Relaxed structures from a DFT study of these cases:
- Sn on In's site near the interface of amorphous Al2O3 on amorphous In3GaZn2O8
- Sn on In's site with added H near the interface of amorphous Al2O3 on amorphous In3GaZn2O8

They can include metastable forms and reference structures, such as a clean host or a free molecule. Learned potentials proposed many of the starting structures, and made any amorphous part.

A periodic cell (Al52Ga10In29O158SnZn20, net moment 1 μB), relaxed in r2SCAN:
270
Lattice="11 0 0 0 11 0 0 0 26.1985" pbc="T T T"
O 7.542 9.482 0.237
O 0.335 10.071 0.199
In 8.228 3.529 0.405
In 2.552 3.747 0.646
O 5.535 7.165 0.61
Zn 6.953 0.249 0.817
Zn 3.6 0.342 0.775
O 9.221 5.194 0.996
Ga 5.724 5.276 1.046
O 5.971 3.194 1.147
In 3.461 7.46 1.103
In 9.397 9.114 1.08
O 1.31 7.736 1.153
O 3.848 5.222 1.415
In 0.09 6.027 1.42
Zn 0.042 2.416 1.628
O 9.172 2.245 1.705
O 3.269 9.675 1.732
O 3.286 2.039 1.908
Zn 1.334 9.725 1.958
O 1.031 3.979 2.264
O 5.848 0.12 2.419
O 9.443 7.497 2.402
O 0.856 0.789 2.564
O 8.85 10.534 2.56
O 6.522 5.635 2.748
Zn 8.455 5.738 2.708
In 5.325 2.126 2.794
O 3.934 7.266 3.163
Zn 4.123 5.196 3.421
Ga 10.313 0.095 3.522
Ga 2.333 1.541 3.469
Zn 8.864 2.741 3.529
O 0.568 6.51 3.608
O 0.236 9.441 3.627
In 4.281 9.459 3.567
O 7.157 1.979 3.937
O 9.435 4.518 4.007
Ga 10.197 7.736 4.112
In 7.26 10.709 4.139
O 4.704 3.53 4.207
O 6.154 8.929 4.202
O 3.551 0.378 4.268
In 0.642 4.435 4.316
Zn 2.308 7.126 4.29
O 10.049 1.527 4.601
In 6.411 6.893 4.571
O 2.647 5.293 4.821
O 1.771 2.58 4.886
O 8.543 7.136 5.005
O 2.942 8.723 5.216
Zn 1.178 9.501 5.367
O 8.862 10.184 5.546
In 6.312 2.887 5.628
O 6.845 5.004 5.689
O 10.856 8.099 5.896
Zn 4.304 0.507 6.042
O 6.339 0.501 5.977
In 8.955 5.008 6.056
In 3.145 3.891 6.183
O 0.101 4.839 6.312
O 5.147 6.932 6.269
In 9.157 1.064 6.465
Zn 1.179 1.591 6.518
O 4.514 2.378 6.622
O 8.132 2.969 6.758
In 8.885 8.425 6.818
O 1.214 10.658 6.862
Zn 0.387 6.566 7.068
In 3.866 8.251 7.117
Zn 5.858 5.489 7.322
O 10.626 1.939 7.546
O 4.299 10.299 7.615
O 2.116 2.853 7.735
O 9.361 6.447 7.658
O 1.777 7.76 7.885
O 7.159 8.761 7.937
In 6.429 10.777 7.99
O 4.169 4.722 8.089
Ga 0.926 9.478 8.212
O 8.348 0.567 8.376
In 3.986 2.555 8.703
O 10.171 9.169 8.804
O 5.933 1.709 8.931
In 7.776 2.774 8.856
O 6.817 4.858 8.953
In 0.381 3.044 9.088
Zn 8.655 5.598 9.244
O 4.366 8.01 9.25
O 9.446 3.857 9.71
Zn 2.261 7.526 9.828
In 6.561 8.141 9.829
O 1.813 9.669 9.841
In 3.948 10.13 9.827
O 3.24 1.097 10.018
In 4.837 5.205 10.047
In 9.274 0.067 10.154
O 6.057 10.167 10.242
Ga 10.15 8.051 10.343
O 10.829 1.386 10.419
O 1.837 3.769 10.398
O 8.484 7.198 10.421
O 0.531 6.902 10.639
Zn 1.466 0.454 10.658
O 4.628 3.263 10.738
Zn 5.956 1.674 10.934
O 7.945 1.664 10.88
O 3.221 6.378 11.14
O 5.956 6.529 11.236
O 9.879 9.515 11.528
Ga 2.987 2.751 11.566
In 9.26 2.92 11.838
In 1.405 5.307 11.867
O 3.704 9.431 11.978
Zn 7.905 6.364 12.15
O 2.104 1.277 12.333
Sn 4.475 7.52 12.28
O 10.848 3.981 12.456
O 7.972 4.518 12.609
O 5.293 1.225 12.692
O 6.128 8.54 12.79
Zn 5.577 10.369 12.759
O 2.889 4.084 12.852
O 10.014 1.379 13.316
Ga 9.925 8.974 13.302
O 8.674 7.596 13.482
Ga 0.832 1.435 13.612
In 2.427 9.481 13.632
O 0.626 8.364 13.738
O 0.89 5.656 14.035
O 3.463 7.495 13.959
Ga 5.891 2.035 14.212
O 5.678 3.882 14.242
Al 10.956 4.201 14.182
Al 7.523 4.197 14.285
Zn 3.841 4.455 14.376
O 7.698 2.4 14.479
In 7.151 8.519 14.626
O 1.307 10.943 14.589
O 6.388 10.478 14.666
O 0.936 2.865 14.758
O 9.407 9.905 14.839
Al 0.725 7.082 14.961
O 9.445 4.466 15.073
In 9.144 1.065 15.224
O 7.28 5.691 15.356
O 3.066 9.364 15.675
O 5.241 1.563 15.936
O 4.049 5.765 15.897
O 10.19 7.244 15.87
Al 3.655 7.627 15.857
O 5.619 7.677 15.945
Al 8.962 5.952 15.974
O 1.932 6.894 16.196
Al 6.152 0.063 16.295
O 3.008 3.526 16.287
Al 9.763 8.954 16.333
Al 1.835 10.511 16.277
Al 5.767 5.844 16.393
Al 1.229 2.636 16.524
O 10.391 2.05 16.712
Al 2.369 5.194 16.686
O 8.076 8.462 16.651
O 7.834 0.386 16.805
O 2.07 1.135 16.877
O 0.293 9.709 16.939
Al 4.534 2.862 16.961
O 0.64 4.328 17.023
O 5.728 4.176 17.223
Al 9.768 3.582 17.38
O 5.488 9.844 17.385
Al 6.524 8.271 17.503
O 8.877 5.165 17.556
O 8.03 2.884 17.823
O 3.848 7.757 17.859
O 6.603 6.41 17.969
Al 7.251 4.451 18.125
O 2.589 10.249 18.198
Al 7.906 1.23 18.353
O 2.535 5.317 18.44
Al 4.088 9.407 18.356
O 4.197 2.037 18.46
Al 2.532 1.136 18.714
Al 0.829 9.63 18.678
O 1.423 2.591 18.779
Al 2.699 6.973 18.951
Al 1.091 4.39 19.077
O 6.454 0.616 19.166
O 10.192 3.508 19.175
O 1.316 8.011 19.163
O 6.799 8.559 19.253
O 10.139 9.114 19.273
O 9.319 0.896 19.37
O 0.023 5.775 19.438
O 0.792 0.229 19.544
Al 10.876 1.867 19.522
Al 7.19 6.826 19.698
O 7.479 4.759 19.875
Al 9.416 5.057 19.944
Al 10.644 7.457 19.909
Al 5.059 1.567 19.975
O 8.903 6.831 20.031
O 4.508 9.383 20.142
Al 6.355 10.016 20.299
Al 9.454 10.368 20.269
O 3.328 0.9 20.404
O 3.41 6.803 20.551
O 1.814 4.332 20.893
O 5.906 6.416 20.873
O 5.895 2.857 20.967
O 7.947 10.234 21.076
O 0.423 1.925 21.261
Al 6.109 4.659 21.323
Al 4.802 7.788 21.308
O 5.543 0.39 21.387
Al 0.936 0.214 21.464
O 2.051 9.839 21.537
Al 3.768 10.502 21.489
O 9.815 4.656 21.625
Al 2.916 5.517 21.642
O 0.122 7.452 21.623
O 10.393 10.425 21.736
O 6.141 8.812 21.969
Al 1.344 3.118 22.087
O 4.335 4.593 22.199
Al 6.485 1.698 22.309
Al 1.671 8.176 22.392
Al 0.08 5.777 22.526
O 3.594 8.296 22.585
O 8.147 2.305 22.687
Al 7.524 9.595 22.666
O 7.155 4.871 22.827
O 1.858 6.322 22.802
O 2.736 2.432 22.999
Al 8.793 4.111 22.971
O 0.609 4.064 23.333
O 3.952 10.93 23.297
O 0.995 0.438 23.425
Al 10.419 10.014 23.434
Al 4.114 3.42 23.513
O 8.947 8.914 23.474
O 6.992 0.099 23.565
O 5.558 2.406 23.684
O 9.779 5.9 23.763
Al 2.626 0.881 23.883
O 0.714 8.822 23.858
O 4.96 6.439 24.062
Al 6.509 5.77 24.233
Al 4.101 7.909 24.214
Al 8.528 1.53 24.265
Al 9.203 7.39 24.422
Al 5.38 10.805 24.355
O 9.808 0.336 24.566
O 9.314 3.367 24.597
O 7.506 7.125 24.839
O 5.343 9.1 24.817
Al 0.043 3.856 24.969
O 3.975 3.396 25.294
O 2.774 8.043 25.343
Al 0.508 0.612 25.366
O 2.325 0.628 25.558
Al 5.655 2.589 25.591
O 6.554 4.61 25.569
Al 0.982 8.412 25.624
O 7.434 1.792 25.65
O 5.159 0.771 25.828
O 10.226 7.776 25.795
Al 6.509 8.221 25.833
O 0.429 2.336 25.86
O 0.995 4.961 25.963

A periodic cell (Al52Ga10In29O158SnZn20, charge +1), relaxed in r2SCAN:
270
Lattice="11 0 0 0 11 0 0 0 26.1985" pbc="T T T"
O 0.338 10.07 0.213
O 7.544 9.475 0.253
In 8.25 3.517 0.396
In 2.559 3.748 0.646
O 5.551 7.158 0.63
Zn 6.933 0.236 0.815
Zn 3.599 0.34 0.775
O 9.227 5.184 1.015
Ga 5.736 5.268 1.054
In 3.476 7.454 1.107
In 9.402 9.116 1.083
O 5.979 3.193 1.16
O 1.325 7.735 1.167
O 3.858 5.217 1.427
In 0.091 6.035 1.413
Zn 0.053 2.424 1.625
O 9.186 2.238 1.713
O 3.278 9.676 1.742
O 3.299 2.036 1.919
Zn 1.343 9.719 1.959
O 1.044 3.978 2.275
O 5.854 0.11 2.443
O 9.447 7.497 2.411
O 0.867 0.793 2.568
O 8.857 10.524 2.58
Zn 8.46 5.734 2.715
In 5.335 2.123 2.799
O 6.527 5.629 2.77
O 3.952 7.265 3.173
Zn 4.128 5.187 3.423
Ga 10.329 0.103 3.512
Ga 2.342 1.542 3.472
Zn 8.874 2.738 3.529
O 0.575 6.513 3.619
O 0.246 9.445 3.635
In 4.297 9.463 3.565
O 7.167 1.976 3.945
O 9.442 4.513 4.019
Ga 10.205 7.74 4.115
In 7.273 10.705 4.146
O 4.707 3.522 4.223
O 6.156 8.932 4.239
O 3.549 0.372 4.282
In 0.649 4.439 4.316
Zn 2.319 7.125 4.279
O 10.053 1.518 4.612
In 6.414 6.891 4.572
O 2.658 5.294 4.833
O 1.776 2.578 4.891
O 8.548 7.133 5.015
O 2.951 8.718 5.219
Zn 1.19 9.503 5.365
In 6.324 2.883 5.631
O 8.856 10.178 5.572
O 6.855 4.999 5.698
O 10.86 8.104 5.904
Zn 4.318 0.505 6.043
O 6.352 0.505 5.988
In 8.963 5.009 6.059
In 3.155 3.871 6.17
O 0.108 4.837 6.318
O 5.158 6.922 6.277
In 9.161 1.061 6.471
Zn 1.177 1.591 6.518
O 4.528 2.374 6.634
O 8.136 2.966 6.772
In 8.89 8.417 6.819
O 1.225 10.658 6.863
Zn 0.399 6.566 7.056
In 3.877 8.246 7.106
Zn 5.86 5.474 7.324
O 10.629 1.939 7.553
O 4.314 10.288 7.608
O 2.123 2.849 7.735
O 9.369 6.444 7.665
O 1.789 7.759 7.88
O 7.167 8.749 7.94
In 6.441 10.77 7.991
O 4.173 4.719 8.099
Ga 0.935 9.476 8.207
O 8.358 0.556 8.384
In 3.991 2.551 8.707
O 10.181 9.17 8.8
O 5.945 1.708 8.939
In 7.783 2.769 8.864
O 6.818 4.862 8.962
In 0.39 3.041 9.092
Zn 8.663 5.59 9.245
O 4.38 8.002 9.237
O 9.448 3.849 9.709
Zn 2.258 7.529 9.822
In 6.564 8.133 9.822
O 1.825 9.658 9.835
In 3.962 10.114 9.817
O 3.267 1.072 10.001
In 4.834 5.2 10.051
In 9.3 0.077 10.15
O 6.069 10.155 10.216
Ga 10.146 8.056 10.337
O 10.862 1.373 10.407
O 1.846 3.784 10.392
O 8.479 7.202 10.41
O 0.522 6.904 10.624
Zn 1.503 0.457 10.653
O 4.626 3.258 10.739
Zn 5.957 1.652 10.933
O 7.957 1.655 10.878
O 3.219 6.389 11.128
O 5.948 6.54 11.217
O 9.865 9.521 11.514
Ga 2.989 2.784 11.581
In 9.245 2.919 11.859
In 1.398 5.321 11.864
O 3.704 9.43 11.97
Zn 7.917 6.374 12.149
O 2.118 1.302 12.324
Sn 4.472 7.522 12.276
O 10.853 3.97 12.434
O 7.951 4.526 12.576
O 5.304 1.22 12.69
O 6.123 8.536 12.786
Zn 5.566 10.365 12.804
O 2.9 4.124 12.85
O 10.021 1.371 13.303
Ga 9.924 8.995 13.298
O 8.672 7.618 13.459
Ga 0.839 1.441 13.604
In 2.432 9.476 13.634
O 0.625 8.373 13.716
O 0.871 5.674 14
O 3.464 7.491 13.951
Ga 5.896 2.049 14.206
O 5.681 3.892 14.226
Al 10.954 4.209 14.162
Al 7.529 4.214 14.268
O 7.708 2.409 14.443
Zn 3.841 4.457 14.395
In 7.15 8.505 14.632
O 1.323 10.951 14.577
O 0.939 2.877 14.743
O 6.388 10.465 14.671
O 9.412 9.916 14.835
Al 0.719 7.089 14.946
O 9.427 4.49 15.008
In 9.142 1.074 15.22
O 7.277 5.714 15.335
O 3.067 9.362 15.667
O 5.246 1.568 15.923
O 4.052 5.772 15.905
O 10.183 7.251 15.85
Al 3.655 7.627 15.865
O 5.618 7.684 15.948
Al 8.965 5.949 15.955
O 1.928 6.89 16.177
Al 6.152 0.065 16.297
O 3.014 3.532 16.275
Al 9.764 8.961 16.332
Al 1.841 10.516 16.277
Al 5.773 5.851 16.394
Al 1.226 2.643 16.511
O 8.075 8.476 16.648
O 10.388 2.062 16.693
Al 2.364 5.197 16.691
O 7.833 0.396 16.799
O 2.067 1.143 16.871
O 0.297 9.712 16.933
Al 4.54 2.866 16.957
O 0.639 4.329 17.015
O 5.741 4.177 17.21
Al 9.771 3.573 17.409
O 5.488 9.847 17.388
O 8.878 5.153 17.527
Al 6.528 8.277 17.508
O 8.036 2.88 17.839
O 3.843 7.761 17.858
O 6.611 6.413 17.967
Al 7.257 4.451 18.125
O 2.592 10.253 18.187
Al 7.911 1.225 18.358
O 2.535 5.319 18.441
Al 4.09 9.41 18.363
O 4.203 2.039 18.453
Al 2.536 1.14 18.712
Al 0.831 9.63 18.677
O 1.424 2.592 18.785
Al 2.704 6.973 18.959
Al 1.101 4.388 19.095
O 6.459 0.612 19.17
O 10.196 3.506 19.192
O 1.321 8.012 19.164
O 6.804 8.56 19.258
O 10.143 9.111 19.27
O 9.328 0.891 19.37
O 0.026 5.771 19.446
O 0.801 0.226 19.549
Al 10.884 1.862 19.537
Al 7.197 6.826 19.702
O 7.488 4.764 19.874
Al 10.652 7.456 19.915
Al 5.065 1.568 19.972
Al 9.422 5.058 19.968
O 8.91 6.831 20.038
O 4.513 9.383 20.147
Al 6.362 10.016 20.306
Al 9.46 10.362 20.273
O 3.34 0.9 20.398
O 3.417 6.8 20.555
O 1.826 4.328 20.899
O 5.914 6.417 20.879
O 5.898 2.861 20.966
O 7.955 10.232 21.083
O 0.432 1.919 21.271
Al 6.113 4.662 21.329
Al 4.808 7.789 21.311
O 5.55 0.394 21.394
Al 0.942 0.207 21.47
O 2.063 9.84 21.549
Al 3.777 10.508 21.492
O 9.819 4.653 21.644
O 0.133 7.449 21.629
Al 2.925 5.516 21.651
O 10.401 10.417 21.74
O 6.145 8.816 21.977
Al 1.357 3.113 22.093
O 4.343 4.594 22.212
Al 6.483 1.706 22.306
Al 1.681 8.172 22.4
Al 0.09 5.774 22.54
O 3.603 8.285 22.594
O 8.149 2.293 22.691
Al 7.535 9.588 22.672
O 7.162 4.863 22.834
O 1.867 6.319 22.812
O 2.747 2.423 23.005
Al 8.793 4.086 22.977
O 0.625 4.06 23.338
O 3.962 10.924 23.304
O 0.997 0.431 23.436
Al 10.429 10.007 23.439
Al 4.12 3.416 23.521
O 8.956 8.907 23.483
O 7.012 0.093 23.583
O 5.566 2.401 23.692
O 9.807 5.897 23.79
Al 2.631 0.872 23.888
O 0.722 8.816 23.869
O 4.973 6.433 24.09
Al 6.523 5.762 24.243
Al 4.111 7.903 24.222
Al 8.505 1.487 24.263
Al 9.217 7.385 24.434
Al 5.389 10.799 24.361
O 9.81 0.323 24.576
O 9.319 3.361 24.602
O 5.353 9.095 24.828
O 7.521 7.115 24.853
Al 0.046 3.859 24.968
O 3.984 3.391 25.304
Al 0.508 0.612 25.368
O 2.785 8.042 25.356
O 2.328 0.624 25.564
Al 5.664 2.589 25.599
O 6.566 4.6 25.581
Al 0.993 8.41 25.632
O 7.436 1.784 25.663
O 5.167 0.764 25.84
O 10.237 7.77 25.816
Al 6.518 8.211 25.838
O 0.439 2.338 25.864
O 1 4.96 25.972

A periodic cell (Al52Ga10In29O158SnZn20, charge +1), relaxed in HSE06:
270
Lattice="11 0 0 0 11 0 0 0 26.1985" pbc="T T T"
O 7.536 9.466 0.248
O 0.326 10.058 0.206
In 8.249 3.52 0.391
O 5.534 7.176 0.61
In 2.582 3.751 0.656
Zn 6.918 0.224 0.799
Zn 3.596 0.338 0.767
O 9.242 5.167 1.022
Ga 5.741 5.295 1.044
O 5.993 3.197 1.142
In 3.468 7.463 1.095
O 1.317 7.711 1.14
In 9.383 9.095 1.074
O 3.87 5.219 1.42
In 0.099 6.013 1.403
Zn 0.06 2.414 1.608
O 9.189 2.255 1.707
O 3.271 9.672 1.746
O 3.304 2.032 1.923
Zn 1.333 9.71 1.947
O 1.054 3.969 2.274
O 5.859 0.129 2.438
O 9.463 7.491 2.397
O 0.867 0.792 2.572
O 8.861 10.499 2.581
Zn 8.469 5.729 2.715
In 5.359 2.131 2.774
O 6.529 5.664 2.757
O 3.926 7.264 3.152
Zn 4.125 5.168 3.419
Ga 10.33 0.091 3.498
Ga 2.349 1.532 3.476
Zn 8.878 2.712 3.532
O 0.573 6.497 3.606
O 0.251 9.44 3.635
In 4.266 9.443 3.573
O 7.165 1.965 3.953
O 9.441 4.495 4.02
Ga 10.212 7.734 4.098
In 7.261 10.702 4.144
O 4.726 3.5 4.196
O 6.136 8.936 4.211
O 3.514 0.334 4.297
In 0.648 4.433 4.306
Zn 2.318 7.095 4.278
O 10.041 1.482 4.616
In 6.425 6.904 4.569
O 2.666 5.264 4.838
O 1.772 2.571 4.89
O 8.542 7.137 4.99
O 2.936 8.688 5.228
Zn 1.186 9.493 5.379
In 6.314 2.884 5.617
O 8.818 10.182 5.592
O 6.857 4.996 5.687
O 10.838 8.101 5.891
Zn 4.332 0.504 6.038
O 6.35 0.504 5.994
In 8.959 4.991 6.044
In 3.12 3.857 6.195
O 0.1 4.852 6.287
O 5.172 6.935 6.263
In 9.147 1.059 6.477
Zn 1.155 1.591 6.528
O 4.522 2.385 6.625
O 8.107 2.956 6.771
In 8.876 8.406 6.794
O 1.181 10.654 6.874
Zn 0.372 6.573 7.05
In 3.876 8.233 7.098
Zn 5.851 5.466 7.306
O 10.597 2.008 7.518
O 9.34 6.428 7.639
O 4.333 10.262 7.592
O 2.12 2.831 7.759
O 1.776 7.757 7.876
O 7.184 8.754 7.935
In 6.451 10.766 7.987
O 4.165 4.71 8.091
Ga 0.925 9.47 8.219
O 8.359 0.561 8.399
In 3.998 2.534 8.702
O 10.18 9.162 8.814
O 5.953 1.712 8.947
In 7.78 2.768 8.86
O 6.796 4.866 8.959
In 0.366 3.023 9.104
Zn 8.644 5.586 9.235
O 4.389 7.979 9.206
O 9.427 3.84 9.715
Zn 2.22 7.533 9.823
In 6.552 8.116 9.789
O 1.841 9.643 9.829
In 3.972 10.082 9.789
O 3.307 1.03 9.963
In 4.809 5.215 10.032
In 9.296 0.094 10.168
O 6.062 10.12 10.194
Ga 10.112 8.068 10.348
O 10.896 1.325 10.352
O 1.786 3.824 10.398
O 8.456 7.196 10.409
Zn 1.556 0.464 10.644
O 0.488 6.921 10.647
O 4.577 3.278 10.723
Zn 5.938 1.661 10.935
O 7.964 1.669 10.889
O 3.198 6.408 11.118
O 5.912 6.556 11.2
O 9.824 9.527 11.526
Ga 2.945 2.871 11.587
In 9.202 2.949 11.894
In 1.348 5.352 11.872
O 3.687 9.423 11.984
Zn 7.881 6.402 12.163
O 2.112 1.374 12.301
Sn 4.447 7.523 12.27
O 10.826 3.972 12.448
O 7.934 4.551 12.61
O 5.339 1.214 12.699
O 2.883 4.2 12.85
O 6.085 8.514 12.822
Zn 5.545 10.353 12.825
O 10.031 1.397 13.319
Ga 9.9 9.005 13.312
O 8.64 7.646 13.478
Ga 0.851 1.459 13.603
O 0.6 8.383 13.74
In 2.421 9.436 13.652
O 0.812 5.694 13.989
O 3.46 7.476 13.952
Ga 5.903 2.04 14.22
O 5.672 3.88 14.248
Al 10.937 4.209 14.175
Al 7.514 4.215 14.293
O 7.71 2.413 14.443
Zn 3.837 4.454 14.408
O 1.368 10.965 14.555
O 0.945 2.892 14.748
In 7.119 8.505 14.651
O 6.377 10.46 14.69
O 9.42 9.941 14.846
O 9.419 4.487 15.036
Al 0.694 7.09 14.96
In 9.144 1.09 15.225
O 7.269 5.706 15.362
O 3.05 9.344 15.674
O 5.253 1.568 15.935
O 4.048 5.77 15.925
O 10.163 7.258 15.865
Al 3.642 7.614 15.873
Al 8.956 5.948 15.974
O 5.61 7.676 15.964
O 1.917 6.87 16.169
Al 6.156 0.065 16.314
O 3.018 3.532 16.282
Al 9.752 8.973 16.331
Al 1.839 10.518 16.27
Al 5.765 5.849 16.416
Al 1.222 2.646 16.52
O 8.062 8.494 16.646
O 10.384 2.073 16.688
Al 2.364 5.191 16.705
O 7.834 0.414 16.799
O 2.058 1.143 16.871
O 0.294 9.714 16.926
Al 4.542 2.866 16.965
O 0.642 4.33 17.023
O 5.74 4.177 17.229
Al 9.773 3.579 17.413
O 5.485 9.844 17.395
O 8.883 5.158 17.547
Al 6.523 8.274 17.515
O 8.041 2.89 17.847
O 3.828 7.759 17.86
O 6.614 6.412 17.974
Al 7.26 4.456 18.134
O 2.589 10.257 18.181
Al 7.912 1.235 18.36
Al 4.082 9.408 18.359
O 4.199 2.037 18.456
O 2.527 5.321 18.452
Al 2.535 1.14 18.71
Al 0.828 9.633 18.669
O 1.422 2.591 18.78
Al 2.693 6.975 18.965
Al 1.091 4.388 19.096
O 6.458 0.62 19.164
O 10.204 3.51 19.193
O 1.316 8.017 19.163
O 6.792 8.552 19.261
O 10.143 9.114 19.263
O 9.332 0.896 19.363
O 0.025 5.776 19.447
O 0.798 0.225 19.545
Al 10.888 1.864 19.535
Al 7.194 6.822 19.709
O 7.485 4.771 19.88
Al 10.648 7.46 19.912
Al 5.064 1.568 19.973
Al 9.421 5.066 19.96
O 8.909 6.835 20.03
O 4.506 9.386 20.14
Al 6.355 10.016 20.3
Al 9.464 10.368 20.262
O 3.338 0.899 20.392
O 3.417 6.799 20.555
O 1.822 4.332 20.901
O 5.912 6.417 20.886
O 5.893 2.864 20.97
O 7.954 10.235 21.063
O 0.441 1.918 21.265
Al 6.11 4.663 21.338
Al 4.806 7.793 21.306
O 5.55 0.399 21.384
Al 0.942 0.206 21.463
O 2.062 9.842 21.547
Al 3.774 10.509 21.482
O 9.818 4.658 21.633
O 0.13 7.452 21.623
Al 2.921 5.519 21.652
O 10.399 10.422 21.729
O 6.14 8.829 21.959
Al 1.352 3.117 22.091
O 4.335 4.594 22.221
Al 6.488 1.709 22.307
Al 1.675 8.174 22.392
Al 0.083 5.777 22.524
O 3.596 8.287 22.585
O 8.146 2.315 22.695
Al 7.529 9.604 22.653
O 7.157 4.871 22.839
O 1.857 6.322 22.803
O 2.735 2.43 23.014
Al 8.801 4.123 22.985
O 0.612 4.064 23.332
O 3.957 10.934 23.288
O 0.992 0.429 23.426
Al 10.42 10.008 23.425
Al 4.118 3.41 23.523
O 8.946 8.916 23.463
O 7.002 0.103 23.559
O 5.559 2.396 23.691
O 9.778 5.902 23.757
Al 2.623 0.869 23.877
O 0.712 8.818 23.859
O 4.973 6.454 24.085
Al 6.515 5.774 24.241
Al 4.104 7.917 24.215
Al 8.525 1.521 24.257
Al 5.386 10.815 24.338
Al 9.207 7.395 24.41
O 9.807 0.328 24.557
O 9.326 3.367 24.603
O 7.514 7.13 24.836
O 5.346 9.112 24.809
Al 0.061 3.827 24.965
O 3.99 3.387 25.306
O 2.78 8.05 25.349
Al 0.507 0.591 25.352
O 2.325 0.601 25.549
O 7.44 1.795 25.646
Al 5.668 2.583 25.592
O 6.575 4.631 25.59
Al 0.98 8.408 25.62
O 5.17 0.762 25.829
O 10.223 7.776 25.791
Al 6.504 8.219 25.814
O 0.433 2.308 25.851
O 1.008 4.919 25.977
